Relaxed structures: P63/mmc Ti(10-11) on P6322 CaTa4O11(11-20)

8 cells of Ti(10-11) on 1 of CaTa4O11(11-20), with [10-1-2] along [1-100]; the film is strained by +4.7% and +1.6% in the plane and −3.3% along its normal. The learned potential PET-MAD placed the film on the substrate, for up to three pairs of terminations. DFT then relaxed up to 6 Å on each side of the interface, with the rest of the substrate held and the rest of the film rigid, and the same atoms of each slab alone.

The interface (Ca12O132Ta48Ti96), relaxed in r2SCAN+rVV10:
288
Lattice="10.7429 0 0 0 12.2757 0 0 0 44.8" pbc="T T F"
O 4.411 1.654 7.2
O 6.337 10.621 7.205
O 9.409 5.312 7.322
O 1.32 6.941 7.317
Ta 5.375 -0.001 7.753
O 6.992 0.91 8.121
O 3.749 11.377 8.133
O 6.97 5.642 8.337
O 3.769 6.638 8.346
Ta 3.685 3.005 8.424
Ca 7.361 3.242 8.366
O 2.285 4.222 8.448
O 8.464 8.045 8.438
Ca 3.389 9.039 8.377
Ta 7.066 9.264 8.422
O 5.163 4.028 8.731
O 5.585 8.247 8.738
Ta 8.939 5.995 8.846
Ta 1.804 6.277 8.843
O 9.233 0.004 9.047
O 1.512 12.274 9.05
Ta 5.373 6.138 9.296
O 0.001 6.135 9.637
O 8.783 4.226 9.744
O 1.95 8.054 9.736
O 5.378 12.271 9.693
O 3.383 1.999 9.91
O 7.375 10.27 9.905
Ta 7.479 0.179 10.144
Ta 3.265 12.1 10.144
Ta -0.001 -0.001 10.22
O 7.626 2.018 10.36
O 3.116 10.26 10.363
O 10.436 1.911 10.67
O 4.226 5.542 10.68
O 6.528 6.726 10.678
O 0.307 10.365 10.668
O 1.796 5.721 11.211
O 8.953 6.561 11.213
O 1.792 0.446 11.31
O 8.951 11.832 11.309
Ta 9.021 3.133 11.359
Ta 1.722 9.14 11.357
Ca 1.727 3.035 11.455
Ca 9.018 9.238 11.46
O 6.713 0.038 12.001
O 10.499 4.184 11.995
O 0.245 8.094 11.998
O 4.034 12.24 12.002
Ta 0.004 6.138 12.076
O 7.66 4.26 12.239
O 3.085 8.014 12.234
Ta 3.416 6.071 12.386
Ta 7.337 6.202 12.388
O 0 0 12.849
O 3.262 4.186 12.837
O 5.371 6.138 12.82
O 7.478 8.091 12.835
O 8.717 1.916 12.878
O 2.026 10.359 12.878
Ta 1.932 0 13.27
Ta 8.811 0 13.27
O 2.318 1.916 13.385
O 8.425 10.359 13.385
Ta 5.371 0 13.515
O 1.33 6.138 13.617
O 9.413 6.138 13.617
O 5.079 1.916 13.792
O 5.664 10.359 13.792
O 7.162 0.428 14.385
Ta 3.581 3.069 14.385
Ca 7.162 3.069 14.385
O 7.162 5.71 14.385
O 3.581 6.566 14.385
Ca 3.581 9.207 14.385
Ta 7.162 9.207 14.385
O 3.581 11.848 14.385
O 5.079 4.222 14.979
O 5.664 8.054 14.979
O 1.33 0 15.153
O 9.413 0 15.153
Ta 5.371 6.138 15.255
O 2.318 4.222 15.386
O 8.425 8.054 15.386
Ta 1.932 6.138 15.501
Ta 8.811 6.138 15.501
O 8.717 4.222 15.893
O 0 6.138 15.921
O 2.026 8.054 15.893
O 5.371 0 15.951
O 3.346 1.916 15.979
O 7.397 10.359 15.979
Ta 3.439 0 16.371
Ta 7.303 0 16.371
O 7.69 1.916 16.486
O 3.053 10.359 16.486
Ta 0 0 16.616
O 4.041 6.138 16.718
O 6.702 6.138 16.718
O 10.45 1.916 16.893
O 0.293 10.359 16.893
O 1.79 0.428 17.486
Ca 1.79 3.069 17.486
Ta 8.952 3.069 17.486
O 1.79 5.71 17.486
O 8.952 6.566 17.486
Ta 1.79 9.207 17.486
Ca 8.952 9.207 17.486
O 8.952 11.848 17.486
O 10.45 4.222 18.08
O 0.293 8.054 18.08
O 4.041 0 18.254
O 6.702 0 18.254
Ta 0 6.138 18.357
O 7.69 4.222 18.487
O 3.053 8.054 18.487
Ta 3.439 6.138 18.602
Ta 7.303 6.138 18.602
O 3.346 4.222 18.994
O 5.371 6.138 19.022
O 7.397 8.054 18.994
O 0 0 19.052
O 8.717 1.916 19.08
O 2.026 10.359 19.08
Ta 1.932 0 19.472
Ta 8.811 0 19.472
O 2.318 1.916 19.587
O 8.425 10.359 19.587
Ta 5.371 0 19.718
O 1.33 6.138 19.82
O 9.413 6.138 19.82
O 5.079 1.916 19.994
O 5.664 10.359 19.994
Ca 3.62 9.181 20.542
O 7.158 0.379 20.636
Ta 3.607 3.097 20.571
Ca 7.191 3.061 20.65
O 7.184 5.664 20.572
O 3.572 6.649 20.56
Ta 7.171 9.203 20.576
O 3.547 11.776 20.579
O 5.088 4.228 21.154
O 5.646 8.073 21.151
O 9.54 12.25 21.316
Ta 5.393 6.159 21.419
O 1.407 12.271 21.414
O 2.279 4.255 21.541
O 8.44 8.037 21.536
Ta 8.828 6.089 21.719
Ta 1.971 6.155 21.694
O 5.225 0.071 22.133
O 0.04 6.212 22.085
O 3.343 2.03 22.202
O 8.697 4.239 22.246
O 7.355 10.332 22.169
O 2.098 8.083 22.312
Ta 3.281 0.103 22.448
Ta 7.127 12.243 22.67
O 7.516 1.858 22.815
O 4.025 6.098 22.82
O 6.783 6.244 22.824
Ta 10.659 0.001 22.911
O 0.391 10.314 23.144
O 3.202 10.533 23.085
O 10.308 1.879 23.213
Ca 9.055 9.25 23.395
Ca 1.598 3.065 23.555
O 1.785 0.563 23.66
O 1.849 5.617 23.718
O 8.842 11.822 23.681
O 9.044 6.741 23.767
Ta 1.897 9.294 23.835
Ta 8.792 2.956 23.91
O 10.31 4.25 24.314
O 6.318 11.855 24.399
Ta 0.114 6.138 24.486
O 7.447 4.218 24.679
Ta 3.491 6.157 24.781
Ta 7.371 6.173 24.75
O 0.573 8.158 24.942
O 3.345 8.156 24.901
O 3.939 0.937 25.01
O 5.416 6.338 25.115
O 0.067 12.159 25.184
O 8.14 1.587 25.499
O 3.707 4.274 25.468
O 8.998 9.978 25.535
O 1.956 10.369 25.595
Ta 2.022 0.433 25.736
O 7.195 7.924 25.714
Ta 7.955 11.72 25.664
O 1.019 2.337 25.797
Ti 5.051 11.878 25.971
Ti 4.195 2.486 26.272
Ti 9.966 1.282 26.414
Ti 10.507 4.009 26.358
Ti 5.227 8.123 26.372
Ti 10.699 10.534 26.4
Ti 7.843 3.625 26.597
Ti 5.275 5.074 26.736
Ti 2.241 8.307 26.654
Ti 10.563 7.097 26.859
Ti 2.195 5.161 26.977
Ti 7.858 9.349 27.02
Ti 7.014 1.092 27.406
Ti 7.802 6.641 27.363
Ti 2.59 10.933 27.489
Ti 1.829 2.275 27.685
Ti 4.007 6.693 28.481
Ti 9.049 11.596 28.478
Ti 4.104 0.753 28.56
Ti 3.987 9.369 28.677
Ti 6.203 11.098 28.691
Ti 9.338 2.328 28.784
Ti 3.815 3.873 28.821
Ti 9.263 5.195 28.801
Ti 0.752 0.282 28.876
Ti 6.294 2.676 28.944
Ti 9.317 8.202 28.897
Ti 0.761 9.782 29.089
Ti 0.867 4.025 29.186
Ti 1.198 6.863 29.171
Ti 6.376 8.225 29.195
Ti 6.379 5.213 29.321
Ti 7.85 0.632 30.571
Ti 2.68 11.392 30.617
Ti 2.616 2.12 30.698
Ti 8.011 9.96 30.751
Ti 8.071 3.659 30.945
Ti 2.639 5.249 30.916
Ti 7.97 6.77 30.914
Ti 2.647 8.397 30.899
Ti 5.073 0.656 31.277
Ti 10.445 2.19 31.277
Ti 5.073 3.725 31.277
Ti 10.445 5.259 31.277
Ti 5.073 6.794 31.277
Ti 10.445 8.328 31.277
Ti 5.073 9.863 31.277
Ti 10.445 11.397 31.277
Ti 1.398 0.657 32.992
Ti 6.769 2.191 32.992
Ti 1.398 3.726 32.992
Ti 6.769 5.26 32.992
Ti 1.398 6.795 32.992
Ti 6.769 8.329 32.992
Ti 1.398 9.864 32.992
Ti 6.769 11.398 32.992
Ti 9.207 0.658 33.43
Ti 3.835 2.192 33.43
Ti 9.207 3.726 33.43
Ti 3.835 5.261 33.43
Ti 9.207 6.795 33.43
Ti 3.835 8.33 33.43
Ti 9.207 9.864 33.43
Ti 3.835 11.399 33.43
Ti 5.518 0.655 35.124
Ti 0.147 2.19 35.124
Ti 5.518 3.724 35.124
Ti 0.147 5.258 35.124
Ti 5.518 6.793 35.124
Ti 0.147 8.327 35.124
Ti 5.518 9.862 35.124
Ti 0.147 11.396 35.124
Ti 2.536 0.664 35.61
Ti 7.907 2.199 35.61
Ti 2.536 3.733 35.61
Ti 7.907 5.268 35.61
Ti 2.536 6.802 35.61
Ti 7.907 8.336 35.61
Ti 2.536 9.871 35.61
Ti 7.907 11.405 35.61
Ti 9.727 0.656 37.126
Ti 4.356 2.19 37.126
Ti 9.727 3.725 37.126
Ti 4.356 5.259 37.126
Ti 9.727 6.794 37.126
Ti 4.356 8.328 37.126
Ti 9.727 9.863 37.126
Ti 4.356 11.397 37.126
Ti 6.77 0.664 37.587
Ti 1.398 2.199 37.587
Ti 6.77 3.733 37.587
Ti 1.398 5.268 37.587
Ti 6.77 6.802 37.587
Ti 1.398 8.336 37.587
Ti 6.77 9.871 37.587
Ti 1.398 11.405 37.587

The strained slab of P63/mmc Ti(10-11) alone (Ti96), relaxed in r2SCAN+rVV10:
96
Lattice="10.7429 0 0 0 12.2757 0 0 0 24" pbc="T T F"
Ti 10.514 0.639 6.468
Ti 5.142 2.173 6.468
Ti 10.514 3.708 6.468
Ti 5.142 5.242 6.468
Ti 10.514 6.776 6.468
Ti 5.142 8.311 6.468
Ti 10.514 9.845 6.468
Ti 5.142 11.38 6.468
Ti 7.483 0.635 6.966
Ti 2.112 2.169 6.966
Ti 7.483 3.704 6.966
Ti 2.112 5.238 6.966
Ti 7.483 6.773 6.966
Ti 2.112 8.307 6.966
Ti 7.483 9.842 6.966
Ti 2.112 11.376 6.966
Ti 3.957 0.638 8.511
Ti 9.329 2.172 8.511
Ti 3.957 3.707 8.511
Ti 9.329 5.241 8.511
Ti 3.957 6.776 8.511
Ti 9.329 8.31 8.511
Ti 3.957 9.844 8.511
Ti 9.329 11.379 8.511
Ti 0.961 0.634 8.993
Ti 6.333 2.169 8.993
Ti 0.961 3.703 8.993
Ti 6.332 5.238 8.993
Ti 0.961 6.772 8.993
Ti 6.333 8.307 8.993
Ti 0.961 9.841 8.993
Ti 6.333 11.376 8.993
Ti 8.01 0.635 10.686
Ti 2.639 2.17 10.686
Ti 8.01 3.704 10.686
Ti 2.639 5.238 10.686
Ti 8.01 6.773 10.686
Ti 2.639 8.307 10.686
Ti 8.01 9.842 10.686
Ti 2.639 11.376 10.686
Ti 5.073 0.634 11.141
Ti 10.444 2.169 11.141
Ti 5.073 3.703 11.141
Ti 10.444 5.238 11.141
Ti 5.073 6.772 11.141
Ti 10.444 8.307 11.141
Ti 5.073 9.841 11.141
Ti 10.444 11.376 11.141
Ti 1.397 0.635 12.856
Ti 6.769 2.17 12.856
Ti 1.397 3.704 12.856
Ti 6.769 5.239 12.856
Ti 1.397 6.773 12.856
Ti 6.769 8.308 12.856
Ti 1.397 9.842 12.856
Ti 6.769 11.377 12.856
Ti 9.207 0.636 13.295
Ti 3.835 2.171 13.295
Ti 9.207 3.705 13.295
Ti 3.835 5.239 13.295
Ti 9.207 6.774 13.295
Ti 3.835 8.308 13.295
Ti 9.207 9.843 13.295
Ti 3.835 11.377 13.295
Ti 5.518 0.634 14.989
Ti 0.147 2.168 14.989
Ti 5.518 3.703 14.989
Ti 0.147 5.237 14.989
Ti 5.518 6.771 14.989
Ti 0.147 8.306 14.989
Ti 5.518 9.84 14.989
Ti 0.147 11.375 14.989
Ti 2.535 0.643 15.474
Ti 7.907 2.177 15.474
Ti 2.535 3.711 15.474
Ti 7.907 5.246 15.474
Ti 2.535 6.78 15.474
Ti 7.907 8.315 15.474
Ti 2.535 9.849 15.474
Ti 7.907 11.384 15.474
Ti 9.727 0.634 16.99
Ti 4.356 2.169 16.99
Ti 9.727 3.703 16.99
Ti 4.356 5.238 16.99
Ti 9.727 6.772 16.99
Ti 4.356 8.307 16.99
Ti 9.727 9.841 16.99
Ti 4.356 11.376 16.99
Ti 6.769 0.643 17.452
Ti 1.398 2.177 17.452
Ti 6.769 3.712 17.452
Ti 1.398 5.246 17.452
Ti 6.769 6.78 17.452
Ti 1.398 8.315 17.452
Ti 6.769 9.849 17.452
Ti 1.398 11.384 17.452

The interface (Ca12O132Ta48Ti96), relaxed in r2SCAN+rVV10:
288
Lattice="10.7429 0 0 0 12.2757 0 0 0 44.8" pbc="T T F"
O 5.37 0.006 7.226
O 3.036 1.627 7.318
O 7.697 10.645 7.323
O 7.832 1.821 7.789
O 2.901 10.46 7.78
Ta 3.602 0.031 7.924
Ta 7.137 12.245 7.925
O 10.485 1.807 8.045
O 0.252 10.463 8.044
O 4.649 6.042 8.416
O 6.097 6.24 8.416
Ta 10.742 12.272 8.554
Ca 1.851 3.229 8.784
O 1.816 5.648 8.849
O 8.926 6.63 8.848
Ca 8.885 9.044 8.786
O 1.81 0.277 8.998
Ta 8.912 2.917 9.004
Ta 1.831 9.356 9.001
O 8.928 11.999 9.002
O 10.365 4.225 9.157
O 0.378 8.052 9.159
O 7.659 4.176 9.628
O 3.086 8.096 9.621
Ta 0.002 6.137 9.736
O 4.067 0.08 9.766
O 6.657 12.199 9.759
Ta 3.465 6.107 9.954
Ta 7.286 6.167 9.954
O 3.392 4.188 10.421
O 7.35 8.088 10.422
O 0.001 12.274 10.538
O 8.831 1.957 10.569
O 1.916 10.316 10.566
O 5.372 6.136 10.712
Ta 2.008 0.11 11.002
O 2.268 1.956 10.989
O 8.469 10.322 10.993
Ta 8.736 12.165 11.005
O 9.465 6.08 11.221
O 1.272 6.192 11.224
Ta 5.371 0 11.288
O 5.07 1.913 11.462
O 5.671 10.361 11.464
O 7.167 0.5 12.021
O 7.213 5.664 11.97
O 3.528 6.615 11.967
O 3.574 11.776 12.023
Ta 3.614 3.138 12.057
Ca 7.158 3.138 12.13
Ca 3.582 9.139 12.13
Ta 7.125 9.136 12.058
O 5.093 4.186 12.7
O 5.646 8.091 12.701
O 1.324 0.019 12.771
O 9.418 12.26 12.773
Ta 5.371 6.138 12.888
O 2.318 4.222 13.018
O 8.425 8.054 13.018
Ta 1.932 6.138 13.133
Ta 8.811 6.138 13.133
O 8.717 4.222 13.525
O 2.026 8.054 13.525
O 5.371 0 13.583
O 3.346 1.916 13.612
O 0 6.138 13.554
O 7.397 10.359 13.612
Ta 3.439 0 14.004
Ta 7.303 0 14.004
O 7.69 1.916 14.119
O 3.053 10.359 14.119
Ta 0 0 14.249
O 4.041 6.138 14.351
O 6.702 6.138 14.351
O 10.45 1.916 14.526
O 0.293 10.359 14.526
O 1.79 0.428 15.119
Ca 1.79 3.069 15.119
Ta 8.952 3.069 15.119
O 1.79 5.71 15.119
O 8.952 6.566 15.119
Ta 1.79 9.207 15.119
Ca 8.952 9.207 15.119
O 8.952 11.848 15.119
O 10.45 4.222 15.712
O 0.293 8.054 15.712
O 4.041 0 15.887
O 6.702 0 15.887
Ta 0 6.138 15.989
O 7.69 4.222 16.12
O 3.053 8.054 16.12
Ta 3.439 6.138 16.235
Ta 7.303 6.138 16.235
O 3.346 4.222 16.627
O 7.397 8.054 16.627
O 0 0 16.685
O 8.717 1.916 16.713
O 5.371 6.138 16.655
O 2.026 10.359 16.713
Ta 1.932 0 17.105
Ta 8.811 0 17.105
O 2.318 1.916 17.22
O 8.425 10.359 17.22
Ta 5.371 0 17.35
O 1.33 6.138 17.452
O 9.413 6.138 17.452
O 5.079 1.916 17.627
O 5.664 10.359 17.627
O 7.162 0.428 18.22
Ta 3.581 3.069 18.22
Ca 7.162 3.069 18.22
O 7.162 5.71 18.22
O 3.581 6.566 18.22
Ca 3.581 9.207 18.22
Ta 7.162 9.207 18.22
O 3.581 11.848 18.22
O 5.079 4.222 18.814
O 5.664 8.054 18.814
O 1.33 0 18.988
O 9.413 0 18.988
Ta 5.371 6.138 19.09
O 2.318 4.222 19.221
O 8.425 8.054 19.221
Ta 1.932 6.138 19.336
Ta 8.811 6.138 19.336
O 8.717 4.222 19.728
O 2.026 8.054 19.728
O 5.371 0 19.786
O 3.346 1.916 19.814
O 0 6.138 19.756
O 7.397 10.359 19.814
Ta 3.439 0 20.206
Ta 7.303 0 20.206
O 7.684 1.907 20.289
O 3.048 10.365 20.287
Ta 10.735 0.003 20.481
O 4.009 6.108 20.531
O 6.692 6.171 20.536
O 10.485 1.933 20.715
O 0.261 10.363 20.697
Ca 1.795 3.099 21.339
Ta 8.989 3.091 21.28
O 1.786 5.67 21.277
O 8.943 6.575 21.272
Ta 1.76 9.193 21.279
Ca 8.981 9.217 21.3
O 1.794 0.348 21.35
O 8.945 11.923 21.354
O 10.458 4.204 21.934
O 0.267 8.081 21.879
O 4.036 12.22 22.125
O 6.751 0.026 22.21
O 7.701 4.265 22.234
Ta 0.007 6.15 22.195
O 3.045 8.067 22.271
Ta 3.397 6.117 22.439
Ta 7.301 6.188 22.431
O 8.634 1.949 22.848
O 5.343 6.209 22.788
O 10.732 0.036 22.935
O 7.561 8.053 22.871
O 1.993 10.331 22.864
O 3.225 4.27 22.957
Ta 8.8 0.116 23.425
O 2.361 1.835 23.373
Ta 1.931 12.198 23.37
O 8.555 10.456 23.463
O 1.383 6.197 23.55
O 9.361 6.176 23.559
Ta 5.354 12.233 23.595
O 5.053 1.826 24.133
Ca 7.149 3.144 24.113
Ca 3.55 9.193 24.225
O 5.885 10.493 24.278
O 7.092 5.647 24.407
Ta 3.475 2.981 24.532
O 3.566 6.69 24.454
Ta 7.42 9.239 24.473
O 3.551 11.641 24.468
O 7.104 0.501 24.804
O 5.022 4.246 24.933
O 5.777 8.117 24.941
O 9.578 0.596 25.144
Ta 5.307 6.211 25.229
O 1.237 11.673 25.27
O 9.124 3.665 25.465
Ta 8.827 5.632 25.456
Ta 1.953 6.366 25.614
O 2.255 4.126 25.713
O 0.057 5.83 25.728
O 8.425 7.839 25.729
O 1.485 8.431 25.717
Ti 5.485 1.403 26.15
Ti 6.037 11.186 26.331
Ti 0.348 0.801 26.43
Ti 0.301 3.891 26.382
Ti 10.371 7.7 26.444
Ti 3.066 11.913 26.43
Ti 0.698 10.178 26.509
Ti 8.31 0.374 26.631
Ti 5.477 3.877 26.835
Ti 5.672 8.635 26.816
Ti 8.404 9.613 27.026
Ti 2.618 2.273 27.101
Ti 8.311 3.427 27.279
Ti 2.67 8.269 27.439
Ti 7.616 6.781 27.485
Ti 2.933 4.884 27.591
Ti 4.834 6.577 28.145
Ti 9.664 5.356 28.646
Ti 4.24 10.118 28.598
Ti 4.545 0.531 28.653
Ti 9.875 1.845 28.719
Ti 9.886 11.403 28.685
Ti 6.96 1.841 28.948
Ti 9.912 8.359 28.903
Ti 1.692 0.429 29.02
Ti 4.461 3.379 29.023
Ti 1.308 6.555 28.965
Ti 6.916 11.21 29.089
Ti 1.198 3.627 29.158
Ti 1.498 9.905 29.154
Ti 6.902 4.968 29.289
Ti 6.798 8.374 29.288
Ti 3.268 8.2 30.596
Ti 8.632 3.494 30.728
Ti 3.17 5.15 30.704
Ti 8.519 6.671 30.846
Ti 8.553 0.496 30.903
Ti 3.109 2.082 30.893
Ti 8.591 9.764 30.898
Ti 3.227 11.23 30.943
Ti 5.646 0.497 31.307
Ti 0.275 2.032 31.307
Ti 5.646 3.566 31.307
Ti 0.275 5.101 31.307
Ti 5.646 6.635 31.307
Ti 0.275 8.17 31.307
Ti 5.646 9.704 31.307
Ti 0.275 11.239 31.307
Ti 1.971 0.498 33.022
Ti 7.342 2.033 33.022
Ti 1.971 3.567 33.022
Ti 7.342 5.102 33.022
Ti 1.971 6.636 33.022
Ti 7.342 8.171 33.022
Ti 1.971 9.705 33.022
Ti 7.342 11.239 33.022
Ti 9.78 0.499 33.46
Ti 4.409 2.033 33.46
Ti 9.78 3.568 33.46
Ti 4.409 5.102 33.46
Ti 9.78 6.637 33.46
Ti 4.409 8.171 33.46
Ti 9.78 9.706 33.46
Ti 4.409 11.24 33.46
Ti 6.091 0.496 35.154
Ti 0.72 2.031 35.154
Ti 6.091 3.565 35.154
Ti 0.72 5.1 35.154
Ti 6.091 6.634 35.154
Ti 0.72 8.169 35.154
Ti 6.091 9.703 35.154
Ti 0.72 11.238 35.154
Ti 3.109 0.505 35.64
Ti 8.48 2.04 35.64
Ti 3.109 3.574 35.64
Ti 8.48 5.109 35.64
Ti 3.109 6.643 35.64
Ti 8.48 8.178 35.64
Ti 3.109 9.712 35.64
Ti 8.48 11.247 35.64
Ti 10.3 0.497 37.156
Ti 4.929 2.032 37.156
Ti 10.3 3.566 37.156
Ti 4.929 5.101 37.156
Ti 10.3 6.635 37.156
Ti 4.929 8.17 37.156
Ti 10.3 9.704 37.156
Ti 4.929 11.239 37.156
Ti 7.343 0.506 37.617
Ti 1.971 2.04 37.617
Ti 7.343 3.574 37.617
Ti 1.971 5.109 37.617
Ti 7.343 6.643 37.617
Ti 1.971 8.178 37.617
Ti 7.343 9.712 37.617
Ti 1.971 11.247 37.617
